Relaxed structures from a DFT study of a Si dangling bond (backed by two N and one O) near the interface of Si4O5N2 on Si(001)

They can include metastable forms and reference structures, such as a clean host or a free molecule. Learned potentials proposed many of the starting structures, and made any amorphous part.

A reaction's end (H6N22O54Si154), relaxed in r2SCAN:
236
Lattice="11.5491 0 0 0 11.5491 0 -0.5436 -0.5228 28.8671" pbc="T T T"
O 10.912 7.292 0.162
O 3.304 11.323 0.322
O 0.396 11.35 0.297
Si 10.302 11.417 0.496
Si 9.298 3.842 0.566
O 5.15 6.023 0.59
Si 4.572 7.534 0.65
Si 4.947 11.251 0.622
Si 2.196 3.557 0.652
Si 5.196 3.282 0.824
Si 9.467 7.447 1.002
Si 2.272 7.586 1.012
Si 1.846 11.35 1.118
Si 9.561 1.788 1.808
O 5.555 8.071 1.836
Si 5.471 5.234 2.035
Si 1.792 5.524 2.019
Si 9.552 9.579 1.958
Si 5.485 1.456 2.133
Si 1.837 1.826 2.23
Si 9.377 5.515 2.226
Si 5.534 9.662 2.284
Si 1.817 9.421 2.375
Si 7.583 1.719 3.261
Si 11.352 1.857 3.409
Si 7.389 5.602 3.415
Si 11.402 5.557 3.425
Si 7.616 9.651 3.388
Si 3.648 5.559 3.503
Si 11.338 9.454 3.511
Si 3.696 1.722 3.628
Si 3.687 9.564 3.736
Si 7.495 3.647 4.733
Si 7.496 7.608 4.703
Si 7.581 -0.068 4.817
Si 11.353 7.497 4.81
Si 11.361 11.446 4.781
Si 3.697 3.684 4.913
Si 11.376 3.701 4.857
Si 3.696 7.511 4.871
Si 3.639 11.446 5.049
Si 9.405 7.531 6.135
Si 9.476 -0.107 6.191
Si 1.744 3.681 6.235
Si 5.642 3.67 6.214
Si 9.412 3.699 6.161
Si 1.733 7.533 6.184
Si 5.638 7.555 6.183
Si 5.656 11.425 6.22
Si 1.665 11.434 6.252
Si 9.416 5.628 7.539
Si 1.706 9.474 7.534
Si 9.442 9.477 7.509
Si 1.722 1.78 7.612
Si 5.624 1.765 7.593
Si 9.452 1.792 7.57
Si 1.742 5.627 7.576
Si 5.646 5.625 7.551
Si 5.615 9.48 7.55
Si 3.677 1.753 8.92
Si 7.534 1.759 8.943
Si 3.696 5.633 8.914
Si 7.531 5.63 8.948
Si 11.352 5.631 8.925
Si 3.646 9.496 8.869
Si 7.536 9.489 8.909
Si 11.355 9.485 8.903
Si 11.362 1.78 8.958
Si -0.177 -0.161 10.311
Si 3.657 -0.168 10.283
Si 7.522 -0.16 10.32
Si -0.177 3.696 10.294
Si 3.683 3.678 10.26
Si 7.52 3.682 10.276
Si -0.176 7.587 10.272
Si 3.658 7.596 10.253
Si 7.529 7.583 10.28
Si 9.435 3.646 11.618
Si 1.769 3.66 11.636
Si 5.595 3.687 11.63
Si 9.461 7.607 11.629
Si 5.581 7.661 11.609
Si 1.762 -0.17 11.687
Si 5.563 -0.159 11.662
Si 9.454 -0.154 11.683
Si 1.746 7.561 11.654
Si 9.478 5.615 12.843
Si 5.535 5.697 12.849
Si 5.561 1.76 13.018
Si 1.753 5.589 12.963
Si 1.744 1.757 13.06
Si 9.441 1.762 13.057
Si 1.801 9.463 13.08
Si 5.613 9.525 13.112
Si 9.447 9.495 13.076
Si 7.513 5.777 14.044
Si -0.216 5.44 14.251
Si 3.691 5.675 14.311
Si -0.186 1.71 14.443
Si 7.478 1.726 14.384
Si 3.671 1.814 14.439
Si -0.154 9.421 14.4
Si 3.711 9.461 14.529
Si 7.554 9.626 14.516
Si 7.326 3.861 15.288
Si -0.128 7.365 15.53
Si 7.527 7.551 15.594
Si -0.186 -0.236 15.813
Si 3.733 -0.099 15.82
Si -0.266 3.615 15.838
Si 3.609 3.809 15.75
Si 3.731 7.475 15.877
Si 7.619 -0.013 16.06
Si 9.065 3.86 16.751
Si 5.621 4.446 16.804
Si 9.485 7.085 16.778
Si 1.681 6.882 16.932
Si 1.746 0.174 17.031
H 1.728 1.672 17.046
Si 5.777 6.8 16.951
Si 1.7 4.373 17.069
Si 5.578 -0.042 17.317
N 9.284 5.429 17.414
Si 9.679 -0.04 17.481
O 8.301 2.76 17.783
O 1.364 7.847 18.233
O 5.36 10.11 18.215
N 5.649 1.343 18.436
O 6.039 3.954 18.352
N 9.771 7.633 18.418
O 10.241 1.118 18.535
O 6.278 6.973 18.51
O 9.468 10.234 18.466
Si 6.9 2.599 18.612
O 1.98 3.71 18.555
Si 9.698 6.005 18.95
Si 1.842 -0.056 19.367
Si 9.382 8.935 19.426
O 11.129 5.439 19.46
N 3.558 -0.106 19.623
O 3.41 8.665 19.567
Si 4.424 9.937 19.558
Si 1.801 8.373 19.692
Si 4.539 1.318 19.8
Si 7.132 7.057 19.889
Si 10.865 1.322 20.039
N 1.043 1.486 19.956
Si 1.921 3.037 20.034
N 7.794 8.66 20.018
O 7.404 2.317 20.115
N 8.48 5.919 20.125
N 1.181 9.989 20.061
N 3.482 2.523 20.576
O 1.351 7.099 20.682
O 7.556 -0.305 20.808
Si 0.44 5.698 20.82
O 10.366 9.025 20.769
O 5.408 9.7 20.82
O 10.599 -0.005 20.915
O 10.145 2.504 20.894
H 6.138 6.828 20.938
O 1.321 4.292 20.977
Si 7.013 9.741 21.074
Si 7.048 1.181 21.241
Si -0.108 10.194 21.187
N 5.368 1.157 21.353
Si 9.009 5.643 21.732
N 10.744 5.867 22.031
H 2.901 0.523 22.094
Si 3.879 1.614 22.081
O 8.619 4.154 22.228
Si 9.253 2.672 22.264
O 8.001 1.646 22.461
O 8.095 6.694 22.56
O 7.317 9.271 22.608
O 0.535 10.374 22.676
Si 7.228 7.817 23.322
O 5.639 7.429 23.368
O 10.182 2.451 23.559
O 3.946 2.051 23.652
H 1.248 4.723 23.738
Si 10.957 6.162 23.719
O 10.799 7.748 24.069
Si 1.007 10.894 24.166
H 7.072 4.381 24.336
N 0.858 5.462 24.309
O 3.225 8.095 24.336
O 2.517 -0.067 24.372
O 9.645 5.536 24.461
O 0.058 0.561 24.632
Si 4.705 7.515 24.688
Si 3.581 1.042 24.919
Si 10.488 1.675 24.94
N 7.834 7.751 24.924
N 0.877 9.488 25.128
N 7.106 4.954 25.168
Si 8.382 6.087 25.32
Si 10.903 8.758 25.342
O 4.917 0.275 25.421
O 4.597 6.03 25.373
O 9.788 9.921 25.427
Si 2.195 8.505 25.543
O 9.207 0.929 25.595
N 5.376 8.623 25.822
O 10.999 2.793 25.977
Si 1.348 5.551 25.964
Si 7.058 8.835 26.037
N 7.272 10.557 26.023
O 3.028 1.951 26.137
Si 5.73 5.147 26.166
O 1.808 7.079 26.215
Si 8.9 11.023 26.238
O 2.476 4.471 26.393
Si 5.933 -0.077 26.654
O 10.877 7.918 26.719
O 2.957 9.383 26.655
N 5.095 3.674 26.792
N 8.867 6.156 26.945
Si 3.401 3.289 27.014
N 0.004 5.26 27.008
Si 4.452 9.105 27.173
O 6.492 1.301 27.301
Si -0.396 3.62 27.349
O 6.29 6.037 27.415
Si 10.456 6.514 27.425
O 7.452 8.384 27.555
O 9.228 11.018 27.83
Si 6.079 2.756 27.926
Si 7.623 6.797 27.948
N 5.099 10.542 27.881
O 0.723 2.832 28.197
O 4.373 7.89 28.22
O 9.89 3.599 28.323
O 7.431 3.451 28.475
H 1.209 7.308 28.524
N 3.19 2.988 28.729

A reaction's end (H6N22O54Si154), relaxed in r2SCAN:
236
Lattice="11.5491 0 0 0 11.5491 0 -0.5436 -0.5228 28.8671" pbc="T T T"
O 10.915 7.264 0.166
O 0.394 11.34 0.3
O 3.301 11.31 0.327
Si 10.299 11.407 0.497
Si 9.287 3.819 0.568
O 5.156 6.002 0.608
Si 4.941 11.223 0.638
Si 2.188 3.551 0.688
Si 4.568 7.508 0.67
Si 5.201 3.27 0.841
Si 9.472 7.423 1.007
Si 2.267 7.571 1.021
Si 1.843 11.34 1.123
Si 9.556 1.773 1.814
O 5.547 8.052 1.854
Si 1.781 5.518 2.039
Si 9.547 9.563 1.952
Si 5.484 1.437 2.139
Si 5.476 5.22 2.055
Si 1.832 1.811 2.245
Si 9.369 5.494 2.23
Si 5.525 9.644 2.3
Si 1.812 9.411 2.379
Si 7.58 1.711 3.267
Si 11.345 1.85 3.416
Si 11.39 5.548 3.434
Si 7.389 5.598 3.429
Si 7.614 9.643 3.389
Si 3.644 5.55 3.513
Si 11.33 9.447 3.51
Si 3.695 1.714 3.635
Si 3.677 9.556 3.747
Si 7.492 3.641 4.74
Si 7.495 7.605 4.709
Si 7.579 -0.074 4.818
Si 11.344 7.493 4.812
Si 11.354 11.44 4.782
Si 3.693 3.677 4.92
Si 11.371 3.694 4.864
Si 3.691 7.504 4.878
Si 3.635 11.44 5.054
Si 9.401 7.532 6.141
Si 9.472 -0.109 6.194
Si 1.739 3.68 6.239
Si 5.638 3.671 6.218
Si 9.409 3.697 6.168
Si 1.725 7.531 6.186
Si 5.635 7.555 6.185
Si 5.653 11.425 6.218
Si 1.658 -0.114 6.251
Si 9.414 5.629 7.543
Si 1.7 9.476 7.529
Si 5.611 9.484 7.546
Si 9.439 9.48 7.512
Si 1.716 1.78 7.613
Si 5.62 1.766 7.592
Si 9.449 1.792 7.573
Si 1.737 5.628 7.578
Si 5.644 5.627 7.553
Si 3.673 1.758 8.918
Si 7.529 1.765 8.941
Si 3.692 5.64 8.913
Si 11.349 5.636 8.928
Si 3.641 9.506 8.86
Si 7.528 9.498 8.903
Si 11.354 9.492 8.902
Si 11.359 1.784 8.961
Si 7.529 5.637 8.951
Si 3.653 7.612 10.242
Si -0.178 -0.155 10.313
Si 3.655 -0.161 10.278
Si 7.515 -0.152 10.315
Si -0.179 3.702 10.297
Si 3.679 3.685 10.255
Si 7.516 3.688 10.275
Si -0.176 7.595 10.269
Si 7.523 7.597 10.273
Si 1.77 3.67 11.636
Si 5.59 3.697 11.624
Si 9.431 3.654 11.618
Si 1.748 7.578 11.649
Si 9.456 7.633 11.616
Si 5.572 7.68 11.598
Si 1.764 -0.16 11.684
Si 5.559 -0.146 11.658
Si 9.446 -0.143 11.675
Si 9.46 5.641 12.817
Si 5.517 5.715 12.829
Si 5.56 1.772 13.015
Si 1.758 5.607 12.953
Si 1.755 1.765 13.058
Si 9.438 1.766 13.053
Si 1.802 9.479 13.081
Si 5.613 9.539 13.105
Si 9.446 9.515 13.073
Si 7.494 5.805 14.015
Si -0.229 5.49 14.206
Si 3.692 5.683 14.313
Si -0.18 1.718 14.427
Si 7.475 1.739 14.382
Si 3.679 1.825 14.447
Si -0.155 9.462 14.402
Si 3.716 9.474 14.525
Si 7.554 9.641 14.511
Si 7.31 3.892 15.253
Si -0.145 7.402 15.512
Si 7.507 7.562 15.58
Si -0.152 -0.204 15.838
Si 3.762 -0.094 15.823
Si -0.283 3.659 15.751
Si 3.611 3.821 15.764
Si 3.731 7.49 15.871
Si 7.633 -0.008 16.059
Si 9.071 3.895 16.683
Si 5.636 4.447 16.815
Si 9.466 7.107 16.759
Si 1.666 6.926 16.906
Si 1.642 4.428 16.983
Si 5.771 6.805 16.958
Si 1.795 0.2 17.058
H 1.782 1.698 17.053
Si 5.598 -0.052 17.334
N 9.283 5.447 17.401
Si 9.7 0.006 17.491
O 8.323 2.719 17.633
O 1.366 7.876 18.224
O 6.113 3.925 18.34
O 5.331 10.125 18.26
N 5.674 1.319 18.439
N 9.733 7.669 18.398
O 10.292 1.158 18.544
Si 6.965 2.547 18.539
O 1.732 3.765 18.473
O 6.279 6.995 18.514
O 9.452 10.287 18.482
Si 9.688 6.038 18.934
Si 1.882 -0.017 19.407
Si 9.359 8.97 19.416
O 11.124 5.5 19.453
O 3.402 8.696 19.585
Si 4.423 9.958 19.62
Si 1.793 8.41 19.684
N 3.58 -0.076 19.776
Si 4.537 1.357 19.823
Si 1.912 3.114 19.94
Si 7.129 7.086 19.894
Si 10.919 1.366 20.046
N 1.1 1.522 19.978
O 7.654 2.253 19.968
N 7.779 8.696 20.031
N 8.481 5.951 20.121
N 1.176 10.026 20.053
N 3.551 2.732 20.253
O 1.343 7.148 20.681
O 10.353 9.057 20.75
Si 0.448 5.739 20.805
O 7.468 -0.278 20.855
O 10.617 0.04 20.919
O 10.256 2.569 20.915
O 1.362 4.354 20.936
H 6.138 6.849 20.945
O 5.392 9.694 20.884
Si 6.997 9.751 21.117
Si 7.139 1.276 21.171
Si -0.118 10.217 21.172
N 5.481 1.6 21.256
Si 4.617 3.109 21.635
Si 9.025 5.665 21.72
N 10.758 5.881 22.026
O 8.656 4.172 22.215
Si 9.335 2.711 22.264
O 8.089 1.681 22.409
O 8.108 6.698 22.563
O 7.329 9.269 22.64
O 0.507 10.35 22.671
Si 7.238 7.807 23.336
O 5.652 7.41 23.379
O 10.226 2.47 23.582
H 1.231 4.686 23.728
Si 10.96 6.146 23.72
O 3.858 2.061 23.828
O 10.8 7.727 24.081
H 4.243 2.873 24.179
Si 0.999 10.86 24.151
O 2.515 -0.096 24.293
H 7.052 4.398 24.311
N 0.856 5.43 24.304
O 3.234 8.063 24.339
O 9.647 5.515 24.46
O 0.061 0.528 24.643
Si 4.712 7.483 24.694
Si 10.498 1.651 24.947
N 7.841 7.723 24.937
Si 3.541 0.948 25.001
N 0.886 9.458 25.127
N 7.107 4.921 25.175
Si 8.385 6.057 25.325
O 4.597 5.991 25.373
Si 10.91 8.734 25.352
O 9.795 9.895 25.444
O 4.881 0.163 25.457
Si 2.2 8.465 25.544
O 9.2 0.901 25.571
N 5.38 8.579 25.84
O 11.005 2.743 26.013
Si 1.35 5.503 25.957
N 7.274 10.52 26.039
Si 7.061 8.799 26.052
Si 5.727 5.111 26.174
O 1.824 7.03 26.21
Si 8.9 11.002 26.238
O 3.017 1.81 26.285
O 2.458 4.379 26.355
Si 5.925 -0.133 26.676
O 10.889 7.887 26.727
O 2.959 9.344 26.661
N 5.073 3.625 26.774
N 8.872 6.123 26.95
N 0.011 5.227 27.013
Si 3.376 3.224 27.05
Si 4.452 9.061 27.188
O 6.467 1.261 27.302
Si -0.393 3.592 27.369
O 6.293 5.986 27.429
Si 10.463 6.483 27.429
O 7.45 8.343 27.569
O 9.229 11.022 27.831
Si 6.067 2.719 27.924
N 5.105 10.489 27.908
Si 7.625 6.756 27.957
O 0.725 2.816 28.228
O 4.367 7.844 28.228
O 9.891 3.589 28.341
O 7.43 3.408 28.457
H 1.213 7.288 28.528
N 3.185 2.997 28.772

A reaction's end (H6N22O54Si154), relaxed in r2SCAN:
236
Lattice="11.5491 0 0 0 11.5491 0 -0.5436 -0.5228 28.8671" pbc="T T T"
O 10.903 7.289 0.156
O 0.385 11.348 0.277
O 3.293 11.318 0.298
Si 10.29 11.419 0.474
Si 2.203 3.539 0.626
Si 9.281 3.838 0.554
O 5.132 6.019 0.566
Si 4.564 7.534 0.628
Si 4.939 11.255 0.585
Si 5.19 3.27 0.782
Si 9.456 7.444 0.993
Si 2.264 7.581 0.994
Si 1.836 11.345 1.097
Si 9.553 1.784 1.795
O 5.55 8.068 1.811
Si 9.543 9.578 1.942
Si 5.456 5.223 2.006
Si 1.792 5.513 1.997
Si 5.48 1.453 2.108
Si 1.835 1.818 2.215
Si 9.36 5.509 2.215
Si 5.53 9.662 2.253
Si 1.809 9.416 2.357
Si 7.575 1.713 3.247
Si 11.348 1.853 3.394
Si 11.396 5.547 3.404
Si 7.371 5.596 3.401
Si 7.606 9.647 3.372
Si 3.642 5.551 3.487
Si 11.33 9.449 3.496
Si 3.695 1.716 3.612
Si 3.685 9.561 3.713
Si 7.486 3.642 4.721
Si 7.486 7.602 4.689
Si 7.574 -0.073 4.805
Si 11.371 3.696 4.845
Si 11.347 7.489 4.793
Si 11.356 11.441 4.769
Si 3.693 3.678 4.901
Si 3.693 7.507 4.854
Si 3.637 11.439 5.034
Si 9.399 7.523 6.122
Si 1.738 3.676 6.225
Si 5.636 3.665 6.207
Si 9.407 3.694 6.152
Si 1.728 7.527 6.17
Si 5.632 7.55 6.174
Si 1.662 11.428 6.239
Si 5.651 11.419 6.211
Si 9.47 11.436 6.181
Si 5.643 5.62 7.546
Si 9.412 5.623 7.533
Si 1.702 9.468 7.523
Si 5.611 9.475 7.545
Si 9.438 9.47 7.5
Si 1.717 1.773 7.603
Si 5.619 1.759 7.587
Si 9.447 1.786 7.562
Si 1.738 5.623 7.568
Si 3.672 1.746 8.915
Si 7.531 1.753 8.939
Si 3.691 5.628 8.91
Si 7.529 5.624 8.947
Si 11.348 5.626 8.922
Si 3.64 9.49 8.863
Si 7.532 9.483 8.905
Si 11.351 9.478 8.897
Si 11.358 1.772 8.953
Si 3.654 7.593 10.249
Si -0.18 -0.168 10.31
Si 3.653 -0.175 10.28
Si 7.52 -0.166 10.319
Si -0.18 3.688 10.293
Si 3.679 3.671 10.256
Si 7.519 3.674 10.277
Si -0.179 7.583 10.272
Si 7.527 7.578 10.281
Si 9.434 3.635 11.624
Si 1.768 3.651 11.636
Si 5.591 3.679 11.628
Si 9.459 7.606 11.635
Si 5.575 7.658 11.609
Si 1.759 -0.178 11.688
Si 5.559 -0.166 11.662
Si 9.452 -0.162 11.686
Si 1.744 7.556 11.657
Si 9.477 5.609 12.844
Si 5.526 5.691 12.844
Si 5.558 1.752 13.021
Si 1.751 5.581 12.963
Si 1.746 1.748 13.064
Si 9.441 1.748 13.069
Si 1.802 9.459 13.088
Si 5.611 9.521 13.118
Si 9.445 9.494 13.09
Si 7.505 5.773 14.035
Si -0.217 5.432 14.253
Si 3.687 5.664 14.315
Si 7.471 1.715 14.393
Si 3.672 1.805 14.449
Si -0.151 9.418 14.415
Si -0.177 1.697 14.454
Si 3.712 9.459 14.542
Si 7.547 9.626 14.532
Si 7.317 3.858 15.279
Si -0.13 7.355 15.537
Si 7.516 7.539 15.591
Si -0.16 -0.243 15.839
Si 3.748 -0.101 15.843
Si -0.268 3.607 15.842
Si 3.604 3.8 15.761
Si 3.726 7.465 15.88
Si 7.607 -0.013 16.093
Si 9.054 3.844 16.74
Si 5.621 4.427 16.81
Si 9.474 7.067 16.772
Si 1.678 6.875 16.943
Si 5.77 6.781 16.951
Si 1.774 0.173 17.072
H 1.745 1.671 17.073
Si 1.694 4.366 17.085
Si 5.562 -0.043 17.386
N 9.277 5.411 17.417
Si 9.688 -0.03 17.484
O 8.273 2.714 17.727
O 1.376 7.845 18.244
O 5.299 10.108 18.271
O 6.044 3.921 18.354
N 9.756 7.627 18.41
O 10.274 1.133 18.528
N 5.626 1.307 18.54
O 6.268 6.958 18.511
O 9.463 10.243 18.469
Si 6.899 2.561 18.615
O 1.964 3.709 18.575
Si 9.693 5.998 18.948
Si 1.861 -0.056 19.421
Si 9.363 8.932 19.411
O 11.127 5.441 19.465
O 3.397 8.655 19.632
Si 4.409 9.924 19.64
Si 1.785 8.373 19.711
N 3.55 -0.123 19.807
Si 7.123 7.05 19.887
Si 4.526 1.289 19.955
Si 10.899 1.34 20.032
N 1.08 1.488 19.988
N 7.776 8.658 20.007
O 7.528 2.305 20.078
Si 1.94 3.054 20.065
N 8.474 5.915 20.124
N 1.156 9.987 20.063
N 3.512 2.584 20.602
O 1.331 7.105 20.699
O 7.537 -0.312 20.801
Si 0.433 5.701 20.828
O 10.333 9.029 20.76
O 10.587 0.012 20.893
O 10.219 2.544 20.887
H 6.133 6.819 20.939
O 5.412 9.689 20.881
O 1.332 4.309 20.999
Si 7.021 9.731 21.088
Si 7.145 1.204 21.223
Si -0.145 10.197 21.172
N 5.476 1.341 21.419
Si 9.004 5.637 21.729
N 10.733 5.864 22.03
Si 4.44 2.539 22.11
O 8.634 4.142 22.225
Si 9.33 2.687 22.258
O 8.115 1.622 22.441
H 5.045 3.849 22.408
O 8.085 6.676 22.56
O 7.357 9.265 22.614
O 0.47 10.365 22.667
O 5.641 7.436 23.349
Si 7.233 7.81 23.32
O 3.812 2.018 23.518
O 10.255 2.471 23.554
Si 10.946 6.155 23.717
H 1.162 4.647 23.758
O 10.789 7.738 24.069
Si 0.993 10.879 24.136
O 2.515 -0.101 24.237
H 7.078 4.377 24.324
N 0.848 5.448 24.293
O 3.219 8.085 24.308
O 9.636 5.524 24.458
O 0.077 0.553 24.653
Si 4.7 7.513 24.664
Si 3.563 1.021 24.791
Si 10.504 1.671 24.936
N 7.829 7.74 24.922
N 0.871 9.477 25.106
N 7.103 4.946 25.158
O 4.909 0.275 25.324
O 4.593 6.026 25.347
Si 8.376 6.079 25.317
Si 10.897 8.754 25.336
O 9.781 9.915 25.42
Si 2.187 8.491 25.515
O 9.203 0.924 25.553
N 5.368 8.619 25.8
Si 1.339 5.535 25.947
O 3.031 1.927 26.04
O 10.982 2.788 25.985
Si 7.048 8.831 26.024
N 7.26 10.553 25.99
Si 5.72 5.141 26.146
O 1.803 7.064 26.186
Si 8.887 11.025 26.213
O 2.459 4.442 26.358
Si 5.903 -0.076 26.584
O 2.944 9.371 26.627
O 10.876 7.915 26.715
N 5.083 3.663 26.753
N 8.862 6.155 26.94
Si 3.39 3.248 26.953
N 0.002 5.256 27.005
Si 4.439 9.103 27.146
O 6.468 1.299 27.233
Si -0.403 3.62 27.352
O 6.282 6.029 27.398
Si 10.453 6.511 27.42
O 7.436 8.383 27.544
N 5.074 10.556 27.831
O 9.212 11.031 27.808
Si 6.072 2.745 27.883
Si 7.612 6.795 27.937
O 0.709 2.814 28.188
O 4.367 7.894 28.2
O 9.89 3.617 28.335
O 7.431 3.426 28.435
H 1.202 7.303 28.506
N 3.185 2.949 28.676

A reaction's end (H6N22O54Si154), relaxed in r2SCAN:
236
Lattice="11.5491 0 0 0 11.5491 0 -0.5436 -0.5228 28.8671" pbc="T T T"
O 10.919 7.261 0.165
O 0.402 11.33 0.303
O 3.31 11.299 0.329
Si 10.307 11.403 0.497
Si 2.214 3.526 0.642
Si 9.299 3.819 0.569
O 5.142 5.993 0.595
Si 4.95 11.216 0.64
Si 4.568 7.504 0.663
Si 5.203 3.254 0.807
Si 9.475 7.417 1.006
Si 2.268 7.566 1.016
Si 1.851 11.33 1.124
Si 9.565 1.771 1.813
O 5.548 8.04 1.852
Si 5.466 5.202 2.036
Si 1.795 5.499 2.013
Si 9.55 9.558 1.951
Si 5.49 1.436 2.132
Si 1.844 1.809 2.231
Si 9.371 5.49 2.233
Si 5.529 9.632 2.299
Si 1.816 9.401 2.38
Si 7.585 1.708 3.263
Si 11.357 1.849 3.409
Si 11.402 5.539 3.421
Si 7.382 5.589 3.418
Si 7.617 9.635 3.388
Si 3.644 5.541 3.504
Si 11.333 9.442 3.51
Si 3.701 1.712 3.629
Si 3.682 9.548 3.746
Si 7.493 3.638 4.737
Si 7.494 7.596 4.705
Si 7.581 -0.078 4.815
Si 11.35 7.484 4.806
Si 11.359 11.438 4.778
Si 3.694 3.673 4.917
Si 11.376 3.692 4.86
Si 3.691 7.495 4.875
Si 3.636 11.437 5.049
Si 9.403 7.525 6.135
Si 9.474 -0.11 6.191
Si 1.741 3.678 6.239
Si 5.639 3.669 6.217
Si 9.411 3.696 6.165
Si 1.727 7.527 6.185
Si 5.635 7.55 6.183
Si 5.653 11.424 6.216
Si 1.661 11.433 6.25
Si 9.414 5.627 7.544
Si 1.7 9.474 7.53
Si 5.608 9.482 7.543
Si 9.439 9.476 7.507
Si 1.715 1.778 7.614
Si 5.618 1.765 7.591
Si 9.449 1.79 7.571
Si 1.737 5.626 7.581
Si 5.644 5.625 7.555
Si 3.672 1.758 8.919
Si 7.528 1.766 8.941
Si 3.691 5.641 8.917
Si 11.348 5.636 8.933
Si 3.641 9.505 8.862
Si 7.526 9.498 8.9
Si 11.351 9.491 8.903
Si 11.357 1.784 8.962
Si 7.528 5.637 8.953
Si 3.652 7.613 10.247
Si -0.182 -0.155 10.315
Si 3.653 -0.161 10.28
Si 7.511 -0.152 10.314
Si -0.182 3.701 10.301
Si 3.677 3.684 10.259
Si 7.514 3.687 10.278
Si -0.18 7.598 10.276
Si 7.518 7.6 10.275
Si 1.767 3.672 11.64
Si 5.588 3.697 11.629
Si 9.427 3.655 11.623
Si 9.447 7.641 11.621
Si 5.569 7.682 11.607
Si 1.761 -0.158 11.687
Si 5.556 -0.144 11.662
Si 9.44 -0.141 11.677
Si 1.747 7.585 11.656
Si 9.447 5.648 12.817
Si 5.512 5.715 12.837
Si 5.555 1.774 13.023
Si 1.751 5.611 12.956
Si 1.751 1.767 13.062
Si 9.429 1.765 13.06
Si 1.802 9.486 13.091
Si 5.609 9.545 13.114
Si 9.438 9.524 13.084
Si 7.486 5.803 14.028
Si -0.242 5.503 14.202
Si 3.683 5.687 14.319
Si -0.185 1.718 14.428
Si 7.467 1.736 14.395
Si -0.159 9.473 14.408
Si 3.673 1.83 14.456
Si 3.717 9.489 14.541
Si 7.545 9.65 14.527
Si 7.295 3.887 15.268
Si -0.152 7.413 15.515
Si 7.5 7.565 15.588
Si 11.239 3.667 15.735
Si 3.769 -0.076 15.85
Si 3.588 3.826 15.774
Si -0.149 -0.197 15.851
Si 3.727 7.497 15.873
Si 7.619 0.002 16.088
Si 9.052 3.896 16.703
Si 5.616 4.447 16.82
Si 9.46 7.109 16.762
Si 1.662 6.941 16.906
Si 1.599 4.445 16.963
Si 5.764 6.804 16.964
Si 1.799 0.213 17.075
H 1.778 1.71 17.069
Si 5.59 -0.027 17.393
N 9.274 5.451 17.404
Si 9.696 0.006 17.497
O 8.306 2.745 17.687
O 1.389 7.89 18.232
O 5.294 10.148 18.302
O 6.064 3.926 18.361
N 9.731 7.669 18.4
N 5.692 1.312 18.537
O 1.605 3.791 18.458
O 6.265 6.981 18.524
O 9.451 10.284 18.482
O 10.284 1.157 18.554
Si 6.947 2.567 18.588
Si 9.679 6.04 18.939
Si 1.881 -0.01 19.426
Si 9.355 8.968 19.417
O 11.116 5.511 19.454
O 3.399 8.723 19.643
Si 1.792 8.421 19.7
Si 4.412 9.992 19.679
N 3.564 -0.04 19.855
Si 4.554 1.375 19.937
Si 1.849 3.114 19.901
H 4.088 3.623 19.929
Si 7.122 7.077 19.901
N 1.089 1.523 19.998
O 7.608 2.303 20.035
N 7.773 8.685 20.026
Si 10.904 1.362 20.059
N 3.533 2.781 20.074
N 8.474 5.942 20.125
N 1.162 10.036 20.059
O 1.338 7.152 20.685
O 7.544 -0.296 20.82
Si 0.441 5.745 20.805
O 10.343 9.057 20.753
O 10.606 0.041 20.932
O 10.239 2.57 20.914
O 1.359 4.357 20.921
O 5.411 9.729 20.918
H 6.133 6.844 20.954
Si 7.021 9.752 21.118
Si 7.158 1.234 21.185
Si -0.13 10.217 21.182
N 5.488 1.459 21.39
Si 9.023 5.66 21.727
N 10.756 5.878 22.026
O 8.652 4.168 22.227
Si 9.33 2.708 22.274
O 8.097 1.658 22.43
Si 4.937 2.703 22.561
O 8.111 6.701 22.563
O 7.362 9.277 22.64
O 0.491 10.345 22.68
Si 7.253 7.816 23.341
O 5.665 7.432 23.377
O 4.051 1.861 23.641
O 10.239 2.465 23.576
H 1.247 4.695 23.729
Si 10.969 6.149 23.719
O 10.807 7.731 24.075
Si 1.002 10.859 24.156
O 2.52 -0.119 24.276
H 7.024 4.443 24.275
N 0.867 5.439 24.301
O 3.244 8.072 24.339
O 9.658 5.517 24.458
O 0.074 0.534 24.651
Si 4.723 7.492 24.694
Si 3.605 0.928 24.892
Si 10.503 1.652 24.947
N 7.858 7.728 24.939
N 0.891 9.458 25.131
N 7.117 4.93 25.158
Si 8.395 6.057 25.322
O 4.609 6.001 25.366
Si 10.917 8.732 25.352
O 9.806 9.898 25.44
O 4.899 0.135 25.451
Si 2.21 8.473 25.546
O 9.205 0.9 25.566
N 5.393 8.582 25.843
O 10.987 2.758 26.005
Si 1.362 5.512 25.956
N 7.288 10.516 26.044
O 3.051 1.875 26.101
Si 7.074 8.797 26.057
Si 5.738 5.113 26.158
O 1.829 7.04 26.211
Si 8.911 11.002 26.237
O 2.476 4.405 26.359
Si 5.938 -0.138 26.676
O 10.889 7.885 26.725
O 2.97 9.349 26.662
N 5.102 3.631 26.768
N 8.879 6.115 26.948
Si 3.408 3.221 26.976
N 0.022 5.23 27.012
Si 4.462 9.064 27.188
O 6.48 1.261 27.289
Si -0.387 3.596 27.364
O 6.3 5.985 27.422
Si 10.469 6.48 27.428
O 7.464 8.339 27.573
O 9.244 11.025 27.829
Si 6.087 2.722 27.91
N 5.117 10.489 27.912
Si 7.632 6.749 27.954
O 0.729 2.793 28.2
O 4.375 7.846 28.228
O 7.452 3.404 28.447
O 9.914 3.603 28.359
H 1.213 7.294 28.526
N 3.2 2.943 28.703
